Relaxed structures from a DFT study of Si in place of Hf at the 180° domain wall on (010) in polar orthorhombic (Pca21) HfO2

They can include metastable forms and reference structures, such as a clean host or a free molecule. Learned potentials proposed many of the starting structures, and made any amorphous part.

The defect with the wall at one place (Hf55O112Si), relaxed in r2SCAN+rVV10:
168
Lattice="5.0433 5.2312 0 -5.0433 5.2312 0 -0.0003 0.0004 35.0607" pbc="T T T"
O 1.169 1.255 0.224
O 1.169 6.486 0.224
O -1.353 6.607 0.225
O 3.69 6.607 0.225
Hf -0.048 2.803 1.149
Hf -2.569 5.057 1.148
Hf 2.474 5.057 1.148
Hf -0.048 8.034 1.149
O 1.828 3.289 2.119
O -0.694 4.568 2.119
O 4.349 4.568 2.119
O 1.828 8.52 2.119
O -0.67 1.947 2.886
O -3.192 5.907 2.885
O 1.851 5.907 2.885
O -0.67 7.179 2.886
Hf 0.002 0.175 3.841
Hf 0.002 5.407 3.841
Hf -2.52 7.677 3.84
Hf 2.523 7.677 3.84
O -1.254 3.847 4.809
O -3.776 4.002 4.81
O 1.267 4.003 4.809
O -1.254 9.078 4.809
O 1.271 1.387 5.222
O -1.252 6.462 5.222
O 3.792 6.462 5.222
O 1.27 6.618 5.222
Hf 0.013 2.788 6.177
Hf -2.507 5.059 6.176
Hf 2.535 5.059 6.176
Hf 0.014 8.019 6.178
O 1.855 3.3 7.166
O -0.666 4.544 7.165
O 4.375 4.542 7.168
O 1.855 8.532 7.167
O -0.652 1.925 7.892
O -3.173 5.918 7.891
O 1.87 5.916 7.893
O -0.65 7.156 7.893
Hf 0.045 0.166 8.867
Hf 0.044 5.395 8.867
Hf -2.477 7.675 8.865
Hf 2.566 7.675 8.867
O -1.209 3.833 9.839
O -3.732 4.006 9.843
O 1.313 4.001 9.842
O -1.208 9.065 9.848
O 1.317 1.387 10.244
O 3.839 6.447 10.247
O -1.204 6.453 10.245
O 1.317 6.615 10.246
Hf 0.059 2.779 11.21
Hf 2.581 5.048 11.204
Hf -2.461 5.058 11.208
Hf 0.061 8.01 11.207
O -3.138 3.294 12.187
O 1.894 3.296 12.207
O -0.619 4.543 12.185
O -0.64 9.754 12.222
O -0.62 1.909 12.916
O -3.132 5.923 12.919
O 1.914 5.909 12.918
O -0.6 7.161 12.925
Hf 0.087 0.168 13.9
Hf 0.096 5.382 13.89
Hf -2.417 7.684 13.912
Hf 2.596 7.659 13.886
O -1.154 3.805 14.834
O -3.688 3.991 14.83
O 1.36 4.005 14.88
O -1.151 9.062 14.981
O -1.159 6.424 15.249
O -1.164 1.211 15.295
O -3.686 6.615 15.256
O 1.351 6.604 15.278
Hf -2.406 5.013 16.15
Hf 0.092 2.757 16.254
Hf 2.609 5.079 16.27
Hf 0.122 8.004 16.301
O -3.031 3.237 17.141
O 1.931 3.299 17.176
O -0.612 4.482 17.187
O -0.418 9.825 17.397
O -3.138 5.869 17.865
O 1.82 5.898 17.924
O -0.723 7.163 17.911
O -0.472 1.738 18.034
Si -4.615 5.503 18.584
Hf -0.11 5.424 18.919
Hf 2.501 7.601 18.938
Hf -2.588 7.736 18.938
O 1.029 9.39 19.635
O -1.408 3.9 19.785
O 1.117 4.01 19.826
O 1.043 1.312 20.049
O 3.583 3.793 19.952
O 1.1 6.662 20.204
O -1.416 6.47 20.26
O 3.576 6.617 20.433
Hf -0.146 2.807 21.193
Hf -2.703 5.081 21.154
Hf 2.447 5.082 21.177
Hf -0.146 8.07 21.186
O 1.719 3.276 22.142
O -0.823 4.574 22.137
O 1.733 8.545 22.073
O 4.267 4.593 22.188
O -3.331 5.933 22.881
O 1.734 5.922 22.911
O -0.791 7.203 22.906
O -0.762 2.002 22.977
Hf 2.391 7.69 23.85
Hf -0.134 0.214 23.895
Hf -0.135 5.427 23.852
Hf -2.657 7.695 23.866
O 1.096 3.891 24.806
O -1.426 4.005 24.81
O 3.617 4.004 24.816
O 1.102 9.119 24.788
O -1.392 6.498 25.245
O 1.126 6.622 25.247
O 1.135 1.388 25.259
O 3.635 6.509 25.271
Hf -0.168 2.817 26.182
Hf -2.681 5.071 26.184
Hf 2.349 5.074 26.187
Hf -0.164 8.043 26.178
O 3.013 3.301 27.149
O 0.488 4.581 27.149
O 0.492 9.812 27.139
O -2.03 3.305 27.152
O 0.487 1.967 27.919
O -2.03 5.916 27.919
O 3.008 5.912 27.925
O 0.49 7.198 27.918
Hf -0.164 0.192 28.872
Hf 2.358 2.456 28.874
Hf -0.163 5.426 28.878
Hf 2.359 7.686 28.876
O 1.108 3.869 29.834
O -1.413 4.009 29.835
O 3.631 4.008 29.834
O 1.108 9.1 29.832
O 1.105 1.249 30.256
O 1.105 6.482 30.259
O -1.417 6.627 30.257
O 3.628 6.626 30.258
Hf -0.148 2.802 31.207
Hf -2.671 5.072 31.206
Hf 2.373 5.071 31.206
Hf -0.149 8.034 31.207
O -2.002 3.3 32.172
O 3.042 3.301 32.172
O 0.522 4.571 32.172
O 0.521 9.802 32.172
O 0.536 1.961 32.942
O -1.985 5.907 32.942
O 3.059 5.907 32.943
O 0.536 7.193 32.943
Hf -0.107 0.191 33.9
Hf -0.107 5.422 33.899
Hf -2.629 7.675 33.898
Hf 2.414 7.676 33.898
O -1.325 3.872 34.834
O 3.719 3.872 34.834
O -3.847 3.991 34.835
O 1.196 3.991 34.835
